Computed properties of La2Pd2Au2InSn3 (Cm)

La2Pd2Au2InSn3 was built from LaPdAuSn2 (P4/nmm; itself a constructed crystal) by replacing 25% of the Sn by In in an ordered pattern.

How was it computed?
We optimised the atoms and lattice with plane-wave r2SCAN in VASP, keeping the symmetry. For comparison we relaxed it with PBEsol (VASP) and the machine-learned potential PET-OMat-S.

Computing times, on virtual CPUs of a shared Intel Xeon server
Method | k-points | One run
r2SCAN (VASP) | 5×5×5 | 52 min on 16 CPUs
PBEsol (VASP) | 5×5×5 | 4.2 min on 16 CPUs
PET-OMat-S | n/a | 1 s on 1 CPU
One run is the wall time to compute the 20-atom cell from scratch, at fixed geometry with those k-points, plus any analysis of its bands, orbitals and charges, which differs between methods.

The density of states is a broadened average over interpolated bands, and can be 20% or more from the value at the Fermi level itself.

Where are the atoms?
Monoclinic, Cm (No. 8), with a = 9.318 Å, b = 9.308 Å, c = 11.760 Å, β = 112.9°
Pd 2a (0.440, 0, 0.3765), 2a (0.938, 0, 0.3795), 4b (0.311, 0.251, 0.6228)
Sn 2a (0.749, 0, 0.5001), 4b (0.000, 0.251, 0.4998), 2a (0.833, 0, 0.1417), 4b (0.423, 0.247, 0.8615)
In 2a (0.250, 0, 0.4993), 2a (0.323, 0, 0.1359)
La 2a (0.627, 0, 0.7543), 2a (0.122, 0, 0.7561), 4b (0.126, 0.253, 0.2444)
Au 2a (0.005, 0, 0.9956), 2a (0.513, 0, 0.0041), 4b (0.241, 0.252, 0.0001)

What does the calculation predict?
Formation energy (eV/atom): r2SCAN gives −0.790, PBEsol gives −0.753, PET-OMat-S gives −0.728
Volume per atom (Å³): r2SCAN gives 23.49, PBEsol gives 22.80, PET-OMat-S gives 24.00
Bulk modulus (GPa): PET-OMat-S gives 82
Density of states within 0.4 eV of E_F (states/eV per atom): r2SCAN gives 0.41, PBEsol gives 0.43

It has no band gap in r2SCAN.

What is known of its stability?
At 0 K, PET-OMat-S finds no imaginary vibration in a supercell of 80 atoms. Its r2SCAN energy of mixing from LaPdAuSn2 and LaPdAuIn2 in the P4/nmm structure is −12 meV/atom.